Crystal record: Fr4ZnAsP (R3m)

This crystal was derived from Fr4ZnP2 (R-3m; itself a constructed crystal) by replacing 50% of the P by As in an ordered pattern.

We optimised the atoms and lattice with plane-wave HSE06 in our DFT code, keeping the symmetry. We then ran SCAN (VASP) on the result. For comparison we relaxed it with r2SCAN (our DFT code) and the machine-learned potential PET-MAD-S 1.6.

Computing times, on virtual CPUs of a shared AMD EPYC server
Method | k-points | One run
HSE06 (our DFT code) | 5×5×5 | 2.5 min on 8 CPUs
r2SCAN (our DFT code) | 5×5×5 | 88 s on 1 CPU
SCAN (VASP) | 5×5×5 | not given
MN12-L (VASP) | 5×5×5 | not given
DSH (VASP) | 3×3×3 | not given
PET-MAD-S 1.6 | n/a | under 1 s on 1 CPU
One run is the wall time to compute the 7-atom cell from scratch, at fixed geometry with those k-points, plus any analysis of its bands, orbitals and charges, which differs between methods. One run of DSH (VASP) leaves out the run for its permittivity.

The formation energy's elemental references include orthorhombic P.

The crystal is trigonal (R3m). Its primitive cell in extended XYZ format, in Å:
7
Lattice="3.1785 5.5053 0 -3.1785 5.5053 0 0 -3.6702 9.4465" pbc="T T T"
As 0 0 2.271
P 0 7.34 7.177
Zn 0 7.34 9.397
Fr 0 0 5.946
Fr 0 7.34 3.567
Fr 0 3.67 1.227
Fr 0 3.67 8.2

At 0 K, HSE06 finds no imaginary vibration at the zone centre.

Property | Method and value
Band gap (eV) | HSE06 gives 0.81, r2SCAN gives 0.59, SCAN gives 0.51
Formation energy (eV/atom) | HSE06 gives −0.383, r2SCAN gives −0.493, PET-MAD-S 1.6 gives −0.463
Volume per atom (Å³) | HSE06 gives 47.23, r2SCAN gives 46.79, PET-MAD-S 1.6 gives 45.10
Bulk modulus (GPa) | PET-MAD-S 1.6 gives 16
Harmonic-mean electron mass (m_e) | r2SCAN gives 0.227, SCAN gives 0.223
Harmonic-mean hole mass (m_e) | r2SCAN gives 1.04, SCAN gives 1.06
Shear modulus (GPa) | PET-MAD-S 1.6 gives 3

In HSE06 the gap is indirect. The hybrid DSH in the program VASP disagrees on the band gap, giving 1.39 eV. MN12-L typically makes a semiconductor's gap 0.8 eV too narrow. MN12-L in the program VASP disagrees on the band gap, giving 0.00 eV.